Relaxed crystal structures

Zr8O3N2 (C2/m), relaxed in r2SCAN:
{"group": "C2/m", "cell": {"a": 12.93, "b": 6.449, "c": 5.615, "beta": 124.53}, "sites": [["Zr", "4i", 0.1375, 0, 0.5003], ["Zr", "4i", 0.3775, 0, 0.4799], ["Zr", "8j", 0.1262, 0.2496, -0.006], ["O", "2a", 0, 0, 0], ["O", "4h", 0, 0.2212, 0.5], ["N", "4i", 0.2465, 0, -0.0161]]}

Zr4ON (P-3m1), relaxed in r2SCAN:
{"group": "P-3m1", "cell": {"a": 3.289, "c": 10.4}, "sites": [["Zr", "2d", "1/3", "2/3", 0.1251], ["Zr", "2d", "1/3", "2/3", 0.6238], ["O", "1a", 0, 0, 0], ["N", "1b", 0, 0, 0.5]]}
